Relaxed structures: P-3m1 BaMg2As2(0001) on I4/mmm Nd2O2Te(103)

6 cells of BaMg2As2(0001) on 3 of Nd2O2Te(103), with [1-210] along [3-1-1]; the film is strained by +3.6% and −0.2% in the plane and −0.8% along its normal. The learned potential PET-MAD placed the film on the substrate, for up to three pairs of terminations. DFT then relaxed up to 6 Å on each side of the interface, with the rest of the substrate held and the rest of the film rigid, and the same atoms of each slab alone.

The interface (36 As, 18 Ba, 36 Mg, 42 Nd, 42 O and 21 Te atoms), relaxed in r2SCAN+rVV10:
195
Lattice="2.0228 8.8423 0 -12.1368 0 0 0 0 56" pbc="T T F"
O -10.112 3.983 6.896
O -6.066 3.983 6.896
O -2.021 3.983 6.896
Nd -10.116 1.726 7.61
Nd -6.07 1.726 7.61
Nd -2.024 1.726 7.61
Nd -8.095 4.866 7.617
Nd -4.05 4.866 7.617
Nd -0.004 4.866 7.617
Te -10.12 7.786 7.593
Te -6.074 7.786 7.593
Te -2.028 7.786 7.593
O -8.091 2.642 8.372
O -4.046 2.642 8.372
O 0 2.642 8.372
O -10.113 1.303 9.884
O -6.067 1.303 9.884
O -2.022 1.303 9.884
Nd -8.093 7.848 10.512
Nd -4.047 7.848 10.512
Nd -0.002 7.848 10.512
Te -10.113 5.015 10.579
Te -6.068 5.015 10.579
Te -2.022 5.015 10.579
Nd -8.091 2.17 10.732
Nd -4.046 2.17 10.732
Nd 0 2.17 10.732
O -10.114 8.751 11.368
O -6.068 8.751 11.368
O -2.023 8.751 11.368
O -8.091 7.379 12.887
O -4.046 7.379 12.887
O 0 7.379 12.887
Te -10.114 2.264 13.623
Te -6.068 2.264 13.623
Te -2.023 2.264 13.623
Nd -8.091 5.143 13.559
Nd -4.046 5.143 13.559
Nd 0 5.143 13.559
Nd -10.114 8.226 13.687
Nd -6.068 8.226 13.687
Nd -2.023 8.226 13.687
O -10.114 5.99 14.358
O -6.068 5.99 14.358
O -2.023 5.99 14.358
O -8.091 4.602 15.83
O -4.046 4.602 15.83
O 0 4.602 15.83
Nd -8.091 2.367 16.501
Nd -4.046 2.367 16.501
Nd 0 2.367 16.501
Nd -10.114 5.45 16.629
Nd -6.068 5.45 16.629
Nd -2.023 5.45 16.629
Te -8.091 8.329 16.565
Te -4.046 8.329 16.565
Te 0 8.329 16.565
O -10.114 3.214 17.301
O -6.068 3.214 17.301
O -2.023 3.214 17.301
O -8.091 1.826 18.772
O -4.046 1.826 18.772
O 0 1.826 18.772
Nd -10.114 8.432 19.444
Nd -6.068 8.432 19.444
Nd -2.023 8.432 19.444
Te -8.091 5.553 19.508
Te -4.046 5.553 19.508
Te 0 5.553 19.508
Nd -10.114 2.673 19.572
Nd -6.068 2.673 19.572
Nd -2.023 2.673 19.572
O -10.114 0.438 20.243
O -6.068 0.438 20.243
O -2.023 0.438 20.243
O -10.132 7.868 21.715
O -6.071 7.899 21.715
O -2.011 7.862 21.722
Te -4.024 2.825 22.44
Nd -10.136 5.66 22.448
Nd -6.063 5.672 22.371
Te -8.09 2.814 22.459
Nd -2.006 5.649 22.484
Nd -8.117 8.738 22.519
Nd -4.03 8.745 22.503
Te 0.013 2.757 22.576
Nd -0.002 8.728 22.553
O -8.099 6.498 23.201
O -4.03 6.519 23.218
O -0.011 6.479 23.295
O -6.063 5.167 24.637
O -10.084 5.112 24.748
O -2.016 5.141 24.853
Te -8.138 0.066 25.211
Nd -6.053 2.871 25.203
Te -4.083 0.094 25.272
Nd -9.996 2.933 25.395
Te 1.948 8.74 25.383
Nd -2.023 2.914 25.523
Nd -8.05 6.05 25.472
Nd -4.103 6.079 25.487
Nd 0.019 5.949 25.618
O -7.948 3.759 26.138
O -4.139 3.779 26.073
O 0.09 3.576 26.224
Mg -3.756 0.832 28.041
Mg -4.377 3.928 27.97
Mg -6.212 8.806 27.998
Mg 0.336 2.971 28.115
Mg -7.598 4.027 28.072
Mg 1.689 7.633 28.134
As -5.717 6.115 28.433
As -6.248 1.828 28.718
As -9.948 4.927 28.693
As -2.201 2.935 28.805
As -0.846 7.429 28.813
As -10.677 0.57 28.938
Ba -3.567 7.959 30.729
Ba -0.274 5.149 30.932
Ba -8.01 6.702 30.855
Ba -1.245 0.705 30.984
Ba -8.994 2.285 31
Ba -4.639 3.623 31.174
As -3.833 1.208 33.05
As 0.55 2.682 33.05
As -7.204 4.156 33.05
As -2.822 5.63 33.05
As 1.561 7.103 33.05
As -6.193 8.577 33.05
Mg -10.8 0.213 33.842
Mg -6.418 1.687 33.842
Mg -2.035 3.161 33.842
Mg -9.789 4.635 33.842
Mg -5.406 6.108 33.842
Mg -1.024 7.582 33.842
Mg -3.831 1.222 35.733
Mg 0.552 2.696 35.733
Mg -7.202 4.17 35.733
Mg -2.819 5.643 35.733
Mg 1.563 7.117 35.733
Mg -6.191 8.591 35.733
As -10.799 0.227 36.525
As -6.417 1.7 36.525
As -2.034 3.174 36.525
As -9.788 4.648 36.525
As -5.405 6.122 36.525
As -1.023 7.595 36.525
Ba -1.248 0.717 38.621
Ba -9.002 2.191 38.621
Ba -4.619 3.664 38.621
Ba -0.236 5.138 38.621
Ba -7.991 6.612 38.621
Ba -3.608 8.085 38.621
As -3.833 1.208 40.715
As 0.55 2.682 40.715
As -7.204 4.156 40.715
As -2.822 5.63 40.715
As 1.561 7.103 40.715
As -6.193 8.577 40.715
Mg -10.8 0.213 41.507
Mg -6.418 1.687 41.507
Mg -2.035 3.161 41.507
Mg -9.789 4.635 41.507
Mg -5.406 6.108 41.507
Mg -1.024 7.582 41.507
Mg -3.831 1.222 43.398
Mg 0.552 2.696 43.398
Mg -7.202 4.17 43.398
Mg -2.819 5.643 43.398
Mg 1.563 7.117 43.398
Mg -6.191 8.591 43.398
As -10.799 0.227 44.19
As -6.417 1.7 44.19
As -2.034 3.174 44.19
As -9.788 4.648 44.19
As -5.405 6.122 44.19
As -1.023 7.595 44.19
Ba -1.247 0.703 46.269
Ba -9.001 2.177 46.269
Ba -4.619 3.65 46.269
Ba -0.236 5.124 46.269
Ba -7.99 6.598 46.269
Ba -3.607 8.072 46.269
As -3.827 1.204 48.436
As 0.556 2.678 48.436
As -7.198 4.151 48.436
As -2.815 5.625 48.436
As 1.567 7.099 48.436
As -6.187 8.572 48.436
Mg -10.794 0.205 48.993
Mg -6.411 1.679 48.993
Mg -2.028 3.153 48.993
Mg -9.782 4.626 48.993
Mg -5.4 6.1 48.993
Mg -1.017 7.574 48.993

The strained slab of P-3m1 BaMg2As2(0001) alone (36 As, 18 Ba and 36 Mg atoms), relaxed in r2SCAN+rVV10:
90
Lattice="2.0228 8.8423 0 -12.1368 0 0 0 0 34.56" pbc="T T F"
Mg -3.854 1.249 6.907
Mg 0.528 2.723 6.907
Mg -7.226 4.197 6.907
Mg -2.843 5.67 6.907
Mg 1.54 7.144 6.907
Mg -6.214 8.618 6.907
As -10.821 0.251 7.464
As -6.439 1.724 7.464
As -2.056 3.198 7.464
As -9.81 4.672 7.464
As -5.427 6.145 7.464
As -1.044 7.619 7.464
Ba -1.266 0.75 9.63
Ba -9.02 2.223 9.63
Ba -4.638 3.697 9.63
Ba -0.255 5.171 9.63
Ba -8.009 6.644 9.63
Ba -3.626 8.118 9.63
As -3.849 1.228 11.71
As 0.533 2.701 11.71
As -7.22 4.175 11.71
As -2.838 5.649 11.71
As 1.545 7.122 11.71
As -6.209 8.596 11.71
Mg -10.817 0.233 12.502
Mg -6.434 1.706 12.502
Mg -2.051 3.18 12.502
Mg -9.805 4.654 12.502
Mg -5.422 6.128 12.502
Mg -1.04 7.601 12.502
Mg -3.847 1.241 14.393
Mg 0.536 2.715 14.393
Mg -7.218 4.189 14.393
Mg -2.835 5.662 14.393
Mg 1.547 7.136 14.393
Mg -6.207 8.61 14.393
As -10.816 0.246 15.186
As -6.433 1.719 15.186
As -2.05 3.193 15.186
As -9.804 4.667 15.186
As -5.421 6.141 15.186
As -1.039 7.614 15.186
Ba -1.264 0.736 17.281
Ba -9.018 2.21 17.281
Ba -4.635 3.683 17.281
Ba -0.253 5.157 17.281
Ba -8.007 6.631 17.281
Ba -3.624 8.105 17.281
As -3.849 1.228 19.375
As 0.533 2.701 19.375
As -7.22 4.175 19.375
As -2.838 5.649 19.375
As 1.545 7.122 19.375
As -6.209 8.596 19.375
Mg -10.817 0.233 20.167
Mg -6.434 1.706 20.167
Mg -2.051 3.18 20.167
Mg -9.805 4.654 20.167
Mg -5.422 6.128 20.167
Mg -1.04 7.601 20.167
Mg -3.847 1.241 22.058
Mg 0.536 2.715 22.058
Mg -7.218 4.189 22.058
Mg -2.835 5.662 22.058
Mg 1.547 7.136 22.058
Mg -6.207 8.61 22.058
As -10.816 0.246 22.851
As -6.433 1.719 22.851
As -2.05 3.193 22.851
As -9.804 4.667 22.851
As -5.421 6.141 22.851
As -1.039 7.614 22.851
Ba -1.263 0.722 24.929
Ba -9.018 2.196 24.929
Ba -4.635 3.669 24.929
Ba -0.252 5.143 24.929
Ba -8.006 6.617 24.929
Ba -3.623 8.091 24.929
As -3.843 1.223 27.096
As 0.54 2.697 27.096
As -7.214 4.17 27.096
As -2.831 5.644 27.096
As 1.551 7.118 27.096
As -6.203 8.592 27.096
Mg -10.81 0.224 27.653
Mg -6.427 1.698 27.653
Mg -2.044 3.172 27.653
Mg -9.798 4.645 27.653
Mg -5.416 6.119 27.653
Mg -1.033 7.593 27.653
